Relaxed structures from a DFT study of the reaction RhCl2* → RhCl* + Cl* on Rh(111) precovered with 9.9 O per nm²

They can include metastable forms and reference structures, such as a clean host or a free molecule. Learned potentials proposed many of the starting structures, and made any amorphous part.

A slab (O10Rh64), relaxed in rev-vdW-DF2 with the first 32 atoms held:
74
Lattice="10.7803 0 0 -5.3901 9.336 0 0 0 22.5" pbc="T T F"
Rh 0 1.556 6
Rh 2.695 1.556 6
Rh 5.39 1.556 6
Rh 8.085 1.556 6
Rh -1.347 3.89 6
Rh 1.347 3.89 6
Rh 4.043 3.89 6
Rh 6.738 3.89 6
Rh -2.695 6.224 6
Rh 0 6.224 6
Rh 2.695 6.224 6
Rh 5.39 6.224 6
Rh -4.043 8.558 6
Rh -1.348 8.558 6
Rh 1.348 8.558 6
Rh 4.043 8.558 6
Rh 1.347 0.778 8.2
Rh 4.043 0.778 8.2
Rh 6.738 0.778 8.2
Rh 9.433 0.778 8.2
Rh 0 3.112 8.2
Rh 2.695 3.112 8.2
Rh 5.39 3.112 8.2
Rh 8.085 3.112 8.2
Rh -1.347 5.446 8.2
Rh 1.347 5.446 8.2
Rh 4.043 5.446 8.2
Rh 6.738 5.446 8.2
Rh -2.695 7.78 8.2
Rh 0 7.78 8.2
Rh 2.695 7.78 8.2
Rh 5.39 7.78 8.2
Rh 1.354 2.338 10.331
Rh 6.737 2.34 10.345
Rh -1.354 7.001 10.33
Rh 4.046 6.997 10.342
Rh -0.003 0.005 10.405
Rh -1.341 2.325 10.398
Rh 4.048 2.337 10.38
Rh -0.001 4.669 10.383
Rh 2.703 4.665 10.379
Rh 5.405 4.674 10.353
Rh 8.086 4.664 10.396
Rh 1.345 6.995 10.369
Rh 6.734 7 10.398
Rh -2.695 9.33 10.382
Rh -0.006 9.331 10.373
Rh 2.7 9.335 10.402
Rh 2.753 1.596 12.584
Rh 5.321 1.563 12.56
Rh 1.41 3.933 12.585
Rh 4.002 3.868 12.555
Rh 6.669 3.926 12.649
Rh -2.717 6.216 12.645
Rh 2.662 6.164 12.561
Rh 0.015 1.572 12.66
Rh 8.069 1.554 12.665
Rh -1.357 3.874 12.722
Rh 0.011 6.212 12.654
Rh 5.382 6.16 12.659
Rh -4.074 8.576 12.724
Rh -1.356 8.588 12.652
Rh 1.346 8.564 12.727
Rh 4.028 8.555 12.662
O 0.142 3.164 13.849
O 2.716 7.634 13.846
O -2.696 7.778 13.846
O 1.453 0.886 13.857
O 6.621 0.874 13.85
O 8.003 3.108 13.875
O 5.223 4.583 13.917
O -1.356 5.456 13.855
O 5.339 7.724 13.881
O -0.022 7.776 13.863
